Relaxed point defects in Ni4Sn3 (Pm)

Each is one defect in a periodic cell, named by the atoms that it adds and removes. Nearby atoms may have rearranged, and its site needn't be the most stable one. Unless it was free, the lattice is the bulk crystal's, which may come from another functional.

One Ni vacancy (Ni63Sn48), relaxed in r2SCAN:
111
Lattice="7.0207 -5.1206 -0.006 7.0207 5.1206 -0.006 13.9782 0 24.1826" pbc="T T T"
Ni 7.057 0 -0.008
Sn 7.009 -2.605 0.134
Sn 7.009 2.605 0.134
Ni 10.507 0 1.936
Sn 10.526 -2.559 1.981
Ni 5.796 -1.263 2.005
Ni 12.817 -1.271 2.01
Ni 3.465 0 1.957
Sn 15.031 0 1.983
Ni 5.796 1.263 2.005
Ni 12.817 1.271 2.01
Sn 10.526 2.559 1.981
Sn 8.042 0 2.24
Ni 9.368 -3.845 3.961
Sn 7.012 -2.564 4.004
Ni 9.397 -1.304 3.998
Ni 9.397 1.304 3.998
Sn 7.012 2.564 4.004
Ni 9.368 3.845 3.961
Sn 4.744 0 4.106
Sn 11.764 0 4.108
Sn 15.268 0 5.847
Sn 8.261 0 5.874
Sn 10.503 -2.57 6.017
Ni 5.862 -1.289 6.003
Ni 12.881 -1.295 5.995
Ni 5.862 1.289 6.003
Ni 12.881 1.295 5.995
Sn 10.503 2.57 6.017
Sn 11.515 0 7.789
Sn 18.533 0 7.786
Sn 14.008 -2.56 8.009
Ni 9.279 -1.267 8.017
Ni 16.297 -1.266 8.003
Ni 6.973 0 8.005
Ni 13.998 0 7.993
Ni 9.279 1.267 8.017
Ni 16.297 1.266 8.003
Sn 14.008 2.56 8.009
Ni 12.792 -3.86 9.992
Sn 10.497 -2.561 9.977
Ni 12.791 -1.26 9.99
Ni 12.791 1.26 9.99
Sn 10.497 2.561 9.977
Ni 12.792 3.86 9.992
Ni 10.493 0 10.065
Ni 17.511 0 10.059
Sn 15.045 0 10.247
Sn 8.024 0 10.256
Sn 13.965 -2.559 11.89
Sn 13.965 2.559 11.89
Ni 9.427 -1.306 12.043
Ni 16.447 -1.304 12.038
Ni 9.427 1.306 12.043
Ni 16.447 1.304 12.038
Sn 11.82 0 12.176
Sn 18.841 0 12.169
Sn 15.335 0 13.947
Ni 15.286 -2.56 14.031
Sn 8.315 0 13.95
Ni 15.286 2.56 14.031
Sn 17.76 -2.561 14.081
Ni 12.982 -1.293 14.07
Ni 20.003 -1.294 14.063
Ni 12.982 1.293 14.07
Ni 20.003 1.294 14.063
Sn 17.76 2.561 14.081
Sn 11.554 0 15.865
Sn 18.572 0 15.857
Ni 16.324 -3.844 16.079
Ni 16.322 -1.277 16.083
Ni 14.019 0 16.107
Ni 21.039 0 16.095
Ni 16.322 1.277 16.083
Ni 16.324 3.844 16.079
Sn 13.971 -2.56 16.228
Sn 13.971 2.56 16.228
Sn 17.494 -2.557 18.082
Ni 12.766 -1.255 18.117
Ni 19.784 -1.251 18.106
Ni 17.483 0 18.116
Ni 24.508 0 18.108
Ni 12.766 1.255 18.117
Ni 19.784 1.251 18.106
Sn 17.494 2.557 18.082
Sn 15.023 0 18.374
Sn 22.049 0 18.358
Sn 20.972 -2.554 19.993
Sn 20.972 2.554 19.993
Ni 23.45 -1.311 20.131
Ni 23.45 1.311 20.131
Ni 16.413 -1.29 20.157
Ni 16.413 1.29 20.157
Sn 11.781 0 20.273
Sn 18.795 0 20.269
Sn 22.36 0 22.043
Ni 22.289 -2.572 22.135
Sn 15.252 0 22.148
Ni 22.289 2.572 22.135
Ni 19.983 -3.817 22.156
Sn 17.748 -2.569 22.163
Ni 19.991 -1.295 22.157
Ni 19.991 1.295 22.157
Sn 17.748 2.569 22.163
Ni 19.983 3.817 22.156
Sn 18.576 0 23.93
Sn 25.786 0 24
Ni 23.37 -1.265 24.145
Ni 23.37 1.265 24.145
Ni 16.328 -1.299 24.162
Ni 16.328 1.299 24.162
